Relaxed structures: Im-3m Na(110) on Fm-3m Pb(111)

5 cells of Na(110) on 6 of Pb(111), with [1-13] along [10-1]; the film is strained by +2.7% and +0.7% in the plane and −1.3% along its normal. The learned potential PET-MAD placed the film on the substrate, for up to three pairs of terminations. DFT then relaxed up to 6 Å on each side of the interface, with the rest of the substrate held and the rest of the film rigid, and the same atoms of each slab alone.

The interface (Na20Pb30), relaxed in r2SCAN+rVV10:
50
Lattice="-7.0181 0 0 1.7545 -9.1168 0 0 0 36" pbc="T T F"
Pb -5.252 -7.088 6.572
Pb -1.743 -7.088 6.572
Pb -3.497 -4.05 6.572
Pb 0.012 -4.05 6.572
Pb -5.252 -1.01 6.572
Pb -1.743 -1.01 6.572
Pb -5.262 -9.115 9.327
Pb -1.753 -9.115 9.327
Pb -3.508 -6.076 9.327
Pb 0.001 -6.076 9.327
Pb -5.262 -3.037 9.327
Pb -1.753 -3.037 9.327
Pb -3.509 -8.104 12.251
Pb 0 -8.104 12.251
Pb -5.264 -5.065 12.251
Pb -1.754 -5.065 12.251
Pb -3.509 -2.026 12.251
Pb 0 -2.026 12.251
Pb -5.3 -1.06 15.077
Pb -1.792 -1.018 15.116
Pb -1.767 -7.072 15.183
Pb -5.274 -7.042 15.16
Pb -3.472 -4.053 15.24
Pb 0.04 -4.05 15.242
Pb 1.681 -9.097 17.819
Pb -3.721 -0.213 17.911
Pb 0.002 -6.276 18.133
Pb -3.349 -6.102 18.083
Pb -1.947 -3.025 18.1
Pb -5.611 -3.249 18.233
Na -1.562 -7.899 20.727
Na -0.196 -1.062 20.746
Na -4.934 -6.334 20.78
Na -0.883 -4.491 20.756
Na -3.857 -2.491 20.776
Na -3.504 -8.971 23.622
Na -2.812 -5.325 23.642
Na -5.948 -3.51 23.626
Na 0.336 -7.179 23.718
Na -2.086 -1.667 23.727
Na -1.576 -8.054 26.638
Na -4.734 -6.231 26.638
Na -0.874 -4.407 26.638
Na -4.032 -2.584 26.638
Na -0.172 -0.761 26.638
Na -3.506 -8.962 29.554
Na 0.354 -7.138 29.554
Na -2.804 -5.315 29.554
Na -5.962 -3.492 29.554
Na -2.102 -1.668 29.554

The strained slab of Im-3m Na(110) alone (Na20), relaxed in r2SCAN+rVV10:
20
Lattice="-7.0181 0 0 1.7545 -9.1168 0 0 0 22.4" pbc="T T F"
Na -4.724 -6.215 6.848
Na -1.572 -8.037 6.851
Na -0.866 -4.39 6.852
Na -4.022 -2.568 6.857
Na -0.157 -0.743 6.852
Na -3.498 -8.957 9.715
Na 0.365 -7.127 9.717
Na -2.795 -5.311 9.719
Na -5.958 -3.487 9.721
Na -2.096 -1.652 9.717
Na -1.565 -8.048 12.636
Na -4.723 -6.225 12.636
Na -0.863 -4.401 12.636
Na -4.021 -2.578 12.636
Na -0.161 -0.755 12.636
Na -3.495 -8.956 15.552
Na 0.365 -7.132 15.552
Na -2.793 -5.309 15.552
Na -5.951 -3.486 15.552
Na -2.091 -1.662 15.552
